Relaxed structures from a DFT study of Ni on Si's site at the Lomer edge dislocation in Si (Fd-3m)

They can include metastable forms and reference structures, such as a clean host or a free molecule. Learned potentials proposed many of the starting structures, and made any amorphous part.

The defect in the dipole's cell (NiSi559), relaxed in r2SCAN:
560
Lattice="19.118 -19.3038 -1.9265 19.1181 19.3038 1.9234 0 0 15.3992" pbc="T T T"
Si 22.752 -0.626 -0.054
Si 19.193 -17.247 -0.002
Si 21.211 -15.865 -0.002
Si 17.383 -15.841 -0.002
Si 15.888 -11.679 -0.002
Si 19.623 -11.739 -0.002
Si 23.466 -11.733 -0.002
Si 12.114 -11.563 -0.006
Si 25.448 -10.37 -0.002
Si 14.039 -10.297 -0.004
Si 17.779 -10.317 -0.001
Si 21.548 -10.346 -0.002
Si 8.273 -6.471 0
Si 12.111 -6.475 -0.001
Si 15.826 -6.308 -0.001
Si 19.531 -6.194 0
Si 23.399 -6.169 -0.002
Si 27.357 -6.042 -0.001
Si 31.282 -6.044 0
Si 10.194 -5.237 0
Si 6.491 -5.02 0
Si 13.896 -5.025 -0.001
Si 17.579 -4.814 -0.002
Si 21.397 -4.809 -0.001
Si 25.295 -4.747 -0.002
Si 33.339 -4.74 -0.001
Si 29.324 -4.586 0.002
Si 9.006 -1.241 -0.001
Si 11.389 -1.242 -0.001
Si 5.41 -0.763 0
Si 14.986 -0.762 -0.003
Si 1.537 -0.706 -0.001
Si 18.871 -0.692 -0.012
Si 35.898 -0.664 -0.004
Si 26.704 -0.598 -0.006
Si 31.953 -0.544 -0.004
Si 24.118 2.078 1.807
Si 18.846 -18.591 1.923
Si 17.574 -14.485 1.923
Si 21.391 -14.495 1.923
Si 19.527 -13.106 1.923
Si 23.393 -13.135 1.923
Si 15.822 -12.99 1.924
Si 10.181 -9.028 1.917
Si 14.044 -9.012 1.922
Si 17.781 -8.981 1.925
Si 21.55 -8.954 1.923
Si 25.449 -8.936 1.924
Si 29.315 -8.931 1.924
Si 12.115 -7.758 1.92
Si 8.262 -7.746 1.925
Si 15.889 -7.623 1.923
Si 19.627 -7.559 1.925
Si 23.47 -7.57 1.923
Si 27.378 -7.487 1.924
Si 10.197 -3.99 1.924
Si 6.585 -3.718 1.925
Si 13.807 -3.722 1.924
Si 17.399 -3.451 1.919
Si 21.234 -3.408 1.903
Si 25.177 -3.341 1.919
Si 33.464 -3.34 1.922
Si 29.329 -3.124 1.927
Si 8.508 -2.475 1.924
Si 11.886 -2.476 1.924
Si 4.987 -2.096 1.925
Si 15.406 -2.097 1.922
Si 19.209 -2.039 1.914
Si 23.089 -1.99 1.902
Si 35.568 -2.018 1.922
Si 27.087 -1.917 1.93
Si 31.569 -1.894 1.923
Si 7.939 1.897 1.924
Si 12.454 1.895 1.923
Si 3.935 2.023 1.924
Si 16.459 2.023 1.921
Si 20.321 2.06 1.914
Si 34.514 2.101 1.921
Si 27.615 2.469 1.912
Si 30.994 2.478 1.919
Si 10.195 3.11 1.924
Si 6.042 3.344 1.924
Si 14.349 3.342 1.923
Si 18.299 3.44 1.919
Si 22.132 3.462 1.884
Si 25.693 3.716 1.907
Si 32.916 3.723 1.921
Si 29.301 3.987 1.918
Si 8.257 7.482 1.924
Si 12.132 7.481 1.924
Si 16.038 7.57 1.925
Si 19.87 7.579 1.934
Si 23.612 7.634 1.928
Si 27.354 7.718 1.905
Si 10.195 8.924 1.925
Si 14.058 8.933 1.925
Si 17.949 8.967 1.931
Si 21.72 8.991 1.925
Si 25.455 9.016 1.924
Si 29.291 8.99 1.912
Si 23.681 12.998 1.924
Si 16.112 13.138 1.926
Si 19.976 13.112 1.925
Si 18.112 14.5 1.925
Si 21.928 14.491 1.924
Si 19.195 -17.247 3.848
Si 21.213 -15.866 3.848
Si 17.386 -15.841 3.848
Si 19.625 -11.738 3.849
Si 23.467 -11.732 3.848
Si 12.12 -11.56 3.849
Si 25.448 -10.37 3.848
Si 14.044 -10.294 3.849
Si 21.549 -10.344 3.848
Si 8.276 -6.47 3.849
Si 12.108 -6.483 3.848
Si 15.827 -6.307 3.847
Si 19.54 -6.177 3.842
Si 23.399 -6.162 3.846
Si 27.354 -6.036 3.847
Si 10.196 -5.236 3.849
Si 6.493 -5.021 3.849
Si 13.893 -5.029 3.848
Si 17.581 -4.809 3.845
Si 21.409 -4.783 3.838
Si 25.292 -4.738 3.847
Si 33.336 -4.737 3.848
Si 9.006 -1.242 3.849
Si 11.388 -1.243 3.849
Si 5.411 -0.763 3.849
Si 14.982 -0.764 3.847
Si 1.538 -0.706 3.849
Si 18.857 -0.703 3.845
Si 22.73 -0.657 3.837
Si 35.9 -0.664 3.847
Si 26.67 -0.549 3.838
Si 31.958 -0.542 3.847
Si 7.546 0.546 3.849
Si 12.846 0.545 3.848
Si 3.602 0.67 3.849
Si 16.79 0.67 3.847
Si 20.665 0.719 3.842
Si 24.538 0.767 3.806
Si 34.092 0.768 3.847
Si 28.118 1.246 3.843
Si 30.5 1.247 3.846
Si 10.195 4.571 3.849
Si 6.168 4.741 3.849
Si 14.223 4.739 3.849
Si 18.117 4.806 3.847
Si 21.94 4.804 3.833
Si 25.599 5.013 3.841
Si 33.012 5.025 3.846
Si 29.305 5.233 3.844
Si 8.232 6.034 3.849
Si 12.159 6.033 3.849
Si 16.115 6.166 3.848
Si 19.984 6.19 3.844
Si 23.679 6.31 3.845
Si 27.382 6.463 3.843
Si 31.225 6.47 3.846
Si 23.614 11.684 3.849
Si 22.118 15.847 3.849
Si 18.291 15.872 3.849
Si 20.308 17.254 3.848
Si 15.891 -11.677 3.85
Si 17.782 -10.314 3.851
Si 31.28 -6.041 3.85
Si 29.32 -4.579 3.851
Si 21.724 10.324 3.85
Si 25.457 10.296 3.851
Si 14.061 10.366 3.851
Si 17.954 10.352 3.855
Si 16.037 11.737 3.853
Si 19.878 11.745 3.85
Si 12.135 11.815 3.852
Si 18.846 -18.591 5.773
Si 17.574 -14.485 5.773
Si 21.391 -14.495 5.773
Si 19.527 -13.106 5.773
Si 23.393 -13.136 5.772
Si 15.821 -12.992 5.774
Si 10.182 -9.027 5.781
Si 14.047 -9.01 5.776
Si 17.787 -8.971 5.773
Si 21.55 -8.95 5.772
Si 25.449 -8.933 5.772
Si 29.314 -8.929 5.772
Si 12.116 -7.756 5.778
Si 8.263 -7.745 5.774
Si 15.892 -7.618 5.775
Si 23.469 -7.564 5.772
Si 19.635 -7.543 5.773
Si 27.377 -7.484 5.772
Si 10.196 -3.991 5.774
Si 6.585 -3.719 5.774
Si 13.806 -3.724 5.772
Si 17.394 -3.454 5.772
Si 21.225 -3.421 5.772
Si 25.169 -3.34 5.772
Si 33.462 -3.339 5.772
Si 29.317 -3.112 5.772
Si 8.508 -2.475 5.773
Si 11.885 -2.476 5.774
Si 4.987 -2.096 5.774
Si 15.403 -2.099 5.772
Si 19.203 -2.045 5.773
Si 23.072 -2.008 5.773
Si 35.567 -2.017 5.772
Si 27.06 -1.891 5.772
Si 31.567 -1.893 5.772
Si 7.939 1.896 5.774
Si 12.453 1.895 5.774
Si 3.936 2.023 5.774
Si 16.457 2.022 5.773
Si 20.316 2.057 5.773
Si 24.112 2.096 5.773
Si 34.517 2.101 5.772
Si 27.621 2.475 5.772
Si 30.998 2.478 5.773
Si 10.195 3.11 5.774
Si 6.043 3.343 5.774
Si 14.349 3.342 5.774
Si 18.297 3.438 5.773
Si 22.127 3.461 5.773
Si 25.701 3.721 5.773
Si 32.919 3.724 5.772
Si 29.307 3.991 5.772
Si 8.258 7.482 5.774
Si 12.134 7.48 5.774
Si 16.042 7.567 5.774
Si 19.887 7.554 5.773
Si 23.612 7.62 5.773
Si 27.372 7.736 5.773
Si 10.196 8.923 5.775
Si 14.061 8.93 5.774
Si 17.961 8.952 5.774
Si 21.724 8.984 5.773
Si 25.455 9.008 5.773
Si 29.303 9.004 5.773
Si 23.682 12.997 5.773
Si 16.109 13.142 5.774
Si 19.976 13.114 5.773
Si 18.112 14.501 5.773
Si 21.929 14.491 5.773
Si 19.194 -17.248 7.698
Si 21.212 -15.866 7.698
Si 17.384 -15.842 7.698
Si 15.888 -11.677 7.697
Si 19.623 -11.738 7.697
Si 23.466 -11.733 7.697
Si 12.114 -11.563 7.703
Si 25.447 -10.37 7.696
Si 14.04 -10.296 7.7
Si 17.78 -10.314 7.695
Si 21.548 -10.344 7.696
Si 8.274 -6.47 7.699
Si 12.113 -6.474 7.699
Si 15.829 -6.304 7.7
Si 19.541 -6.176 7.703
Si 23.4 -6.161 7.699
Si 27.355 -6.036 7.697
Si 31.28 -6.041 7.694
Si 10.195 -5.236 7.699
Si 6.492 -5.02 7.699
Si 13.898 -5.023 7.699
Si 17.583 -4.807 7.701
Si 21.41 -4.783 7.706
Si 25.293 -4.738 7.698
Si 33.338 -4.739 7.696
Si 29.321 -4.58 7.693
Si 9.006 -1.242 7.698
Si 11.388 -1.243 7.699
Si 5.411 -0.763 7.699
Si 14.982 -0.765 7.698
Si 1.538 -0.707 7.699
Si 18.857 -0.704 7.701
Si 22.73 -0.656 7.708
Si 35.901 -0.665 7.697
Si 26.671 -0.549 7.706
Si 31.958 -0.543 7.697
Si 7.546 0.546 7.699
Si 12.846 0.545 7.699
Si 3.603 0.669 7.699
Si 16.79 0.67 7.699
Si 20.665 0.719 7.704
Si 24.539 0.767 7.739
Si 34.093 0.768 7.697
Si 28.119 1.246 7.701
Si 30.5 1.247 7.699
Si 10.196 4.571 7.699
Si 6.168 4.741 7.699
Si 14.223 4.739 7.699
Si 18.118 4.806 7.7
Si 21.94 4.804 7.713
Si 25.6 5.013 7.704
Si 33.011 5.024 7.698
Si 29.305 5.233 7.701
Si 8.232 6.034 7.699
Si 12.159 6.032 7.699
Si 16.115 6.166 7.699
Si 19.985 6.19 7.703
Si 23.68 6.31 7.701
Si 27.382 6.463 7.703
Si 31.225 6.47 7.699
Si 21.724 10.324 7.696
Si 25.458 10.296 7.696
Si 14.061 10.366 7.698
Si 17.954 10.353 7.693
Si 16.036 11.737 7.695
Si 19.878 11.745 7.697
Si 23.614 11.684 7.697
Si 12.136 11.814 7.698
Si 22.118 15.847 7.698
Si 18.291 15.872 7.698
Si 20.308 17.254 7.698
Si 18.844 -18.592 9.623
Si 17.569 -14.485 9.623
Si 21.389 -14.495 9.622
Si 19.524 -13.107 9.622
Si 23.392 -13.136 9.622
Si 15.816 -12.99 9.623
Si 10.186 -9.017 9.625
Si 14.045 -9.009 9.623
Si 17.781 -8.98 9.621
Si 21.55 -8.954 9.621
Si 25.449 -8.935 9.621
Si 29.314 -8.93 9.621
Si 12.119 -7.751 9.623
Si 8.26 -7.744 9.624
Si 15.891 -7.621 9.623
Si 19.627 -7.559 9.62
Si 23.47 -7.569 9.621
Si 27.378 -7.487 9.62
Si 10.197 -3.99 9.624
Si 6.585 -3.719 9.624
Si 13.809 -3.72 9.625
Si 17.4 -3.45 9.627
Si 21.235 -3.408 9.642
Si 25.177 -3.34 9.626
Si 33.465 -3.342 9.622
Si 29.33 -3.125 9.617
Si 8.508 -2.475 9.624
Si 11.886 -2.476 9.625
Si 4.987 -2.096 9.624
Si 15.407 -2.096 9.625
Si 19.21 -2.038 9.633
Si 23.089 -1.989 9.643
Si 35.568 -2.019 9.622
Si 27.088 -1.917 9.613
Si 31.57 -1.896 9.622
Si 7.939 1.896 9.624
Si 12.454 1.895 9.624
Si 3.935 2.023 9.624
Si 16.459 2.022 9.626
Si 20.322 2.06 9.632
Si 34.515 2.1 9.622
Si 27.615 2.469 9.632
Si 30.995 2.478 9.627
Si 10.196 3.11 9.624
Si 6.042 3.343 9.624
Si 14.35 3.342 9.625
Si 18.299 3.439 9.628
Si 25.694 3.717 9.638
Si 32.917 3.722 9.624
Si 29.302 3.987 9.627
Si 8.257 7.482 9.623
Si 12.132 7.481 9.623
Si 16.039 7.57 9.623
Si 19.87 7.579 9.613
Si 23.612 7.634 9.618
Si 27.354 7.719 9.641
Si 10.195 8.924 9.623
Si 14.059 8.932 9.623
Si 17.949 8.967 9.617
Si 21.72 8.991 9.621
Si 25.455 9.016 9.622
Si 29.291 8.991 9.633
Si 23.681 12.998 9.621
Si 16.111 13.139 9.622
Si 19.976 13.113 9.622
Si 18.112 14.501 9.622
Si 21.928 14.491 9.622
Si 24.12 2.079 9.737
Si 22.133 3.462 9.662
Si 19.185 -17.246 11.548
Si 21.207 -15.866 11.547
Si 17.371 -15.841 11.547
Si 15.889 -11.678 11.548
Si 19.623 -11.739 11.547
Si 23.466 -11.733 11.547
Si 12.117 -11.558 11.548
Si 25.448 -10.37 11.546
Si 14.042 -10.294 11.548
Si 17.78 -10.316 11.547
Si 21.548 -10.346 11.546
Si 8.273 -6.469 11.549
Si 12.111 -6.475 11.549
Si 15.826 -6.308 11.548
Si 19.531 -6.193 11.544
Si 23.399 -6.169 11.546
Si 27.357 -6.042 11.546
Si 31.282 -6.044 11.545
Si 10.194 -5.236 11.549
Si 6.491 -5.019 11.549
Si 13.896 -5.025 11.549
Si 17.579 -4.814 11.548
Si 21.397 -4.809 11.546
Si 25.295 -4.747 11.546
Si 33.338 -4.741 11.547
Si 29.324 -4.586 11.543
Si 9.006 -1.241 11.549
Si 11.389 -1.242 11.55
Si 5.41 -0.763 11.55
Si 1.537 -0.707 11.55
Si 35.898 -0.665 11.547
Si 26.706 -0.6 11.55
Si 31.953 -0.544 11.549
Si 7.546 0.546 11.549
Si 12.85 0.545 11.549
Si 3.601 0.669 11.549
Si 34.087 0.766 11.546
Si 10.194 4.572 11.548
Si 6.167 4.741 11.548
Si 14.221 4.741 11.549
Si 33.004 5.026 11.547
Si 8.23 6.034 11.548
Si 12.156 6.033 11.549
Si 16.109 6.169 11.549
Si 19.953 6.23 11.539
Si 23.666 6.325 11.542
Si 21.722 10.327 11.546
Si 25.454 10.299 11.548
Si 14.06 10.367 11.547
Si 17.953 10.354 11.545
Si 16.036 11.738 11.547
Si 19.877 11.747 11.547
Si 23.611 11.687 11.546
Si 12.134 11.815 11.546
Si 22.118 15.847 11.548
Si 18.291 15.87 11.548
Si 20.308 17.253 11.548
Si 14.987 -0.761 11.55
Si 18.872 -0.691 11.559
Si 22.754 -0.624 11.601
Si 16.798 0.672 11.552
Si 20.684 0.734 11.569
Si 28.113 1.23 11.557
Si 30.492 1.244 11.551
Si 18.112 4.815 11.55
Si 21.891 4.864 11.552
Si 25.55 4.973 11.591
Si 29.286 5.229 11.554
Si 27.347 6.434 11.573
Si 31.212 6.465 11.552
Si 24.644 0.732 11.725
Si 18.843 -18.591 13.473
Si 17.569 -14.485 13.472
Si 21.389 -14.495 13.472
Si 19.524 -13.107 13.472
Si 23.392 -13.136 13.472
Si 15.816 -12.991 13.472
Si 10.186 -9.018 13.473
Si 14.046 -9.01 13.473
Si 17.782 -8.981 13.473
Si 21.55 -8.955 13.472
Si 25.45 -8.936 13.472
Si 29.315 -8.931 13.472
Si 12.119 -7.751 13.474
Si 8.26 -7.744 13.474
Si 15.891 -7.622 13.473
Si 19.628 -7.559 13.472
Si 23.47 -7.571 13.472
Si 27.378 -7.488 13.472
Si 10.195 -3.991 13.474
Si 6.585 -3.719 13.474
Si 13.806 -3.722 13.474
Si 17.394 -3.457 13.472
Si 21.213 -3.447 13.472
Si 25.18 -3.353 13.472
Si 33.466 -3.344 13.473
Si 29.334 -3.137 13.472
Si 8.508 -2.475 13.474
Si 11.884 -2.477 13.474
Si 4.986 -2.096 13.475
Si 15.405 -2.099 13.473
Si 19.205 -2.052 13.473
Si 23.058 -2.049 13.473
Si 35.568 -2.02 13.472
Si 27.104 -1.938 13.472
Si 31.57 -1.9 13.472
Si 7.939 1.896 13.474
Si 12.463 1.897 13.474
Si 3.932 2.023 13.474
Si 16.486 2.032 13.473
Ni 23.931 1.995 13.47
Si 20.42 2.117 13.473
Si 34.495 2.103 13.471
Si 27.523 2.455 13.471
Si 30.957 2.491 13.472
Si 10.198 3.111 13.473
Si 6.041 3.343 13.473
Si 14.362 3.344 13.474
Si 18.338 3.448 13.473
Si 25.474 3.545 13.471
Si 22.246 3.564 13.474
Si 32.892 3.725 13.471
Si 29.231 3.976 13.472
Si 8.257 7.482 13.473
Si 12.131 7.482 13.473
Si 16.037 7.572 13.473
Si 19.867 7.582 13.473
Si 23.606 7.632 13.473
Si 27.365 7.741 13.473
Si 10.194 8.924 13.473
Si 14.057 8.934 13.473
Si 17.947 8.97 13.473
Si 21.719 8.994 13.472
Si 25.45 9.016 13.473
Si 29.3 9.005 13.472
Si 23.681 12.998 13.472
Si 16.112 13.138 13.473
Si 19.976 13.112 13.473
Si 18.112 14.5 13.473
Si 21.928 14.491 13.473
Si 24.639 0.732 15.218
Si 7.546 0.546 15.399
Si 12.849 0.546 15.398
Si 3.601 0.67 15.399
Si 16.797 0.671 15.395
Si 20.682 0.733 15.377
Si 34.087 0.766 15.396
Si 28.113 1.231 15.386
Si 30.492 1.245 15.394
Si 10.194 4.572 15.398
Si 6.167 4.741 15.398
Si 14.22 4.741 15.398
Si 18.112 4.815 15.396
Si 21.89 4.865 15.394
Si 25.548 4.972 15.353
Si 33.004 5.025 15.395
Si 29.286 5.229 15.39
Si 8.23 6.034 15.398
Si 12.156 6.034 15.398
Si 16.109 6.169 15.398
Si 19.952 6.23 15.407
Si 23.666 6.325 15.403
Si 27.345 6.433 15.371
Si 31.212 6.464 15.391
Si 21.722 10.327 15.399
Si 25.454 10.299 15.398
Si 14.06 10.367 15.399
Si 17.953 10.354 15.401
Si 16.036 11.738 15.4
Si 19.877 11.747 15.399
Si 23.611 11.687 15.398
Si 12.134 11.815 15.399
Si 22.117 15.846 15.398
Si 18.291 15.87 15.399
Si 20.308 17.253 15.398
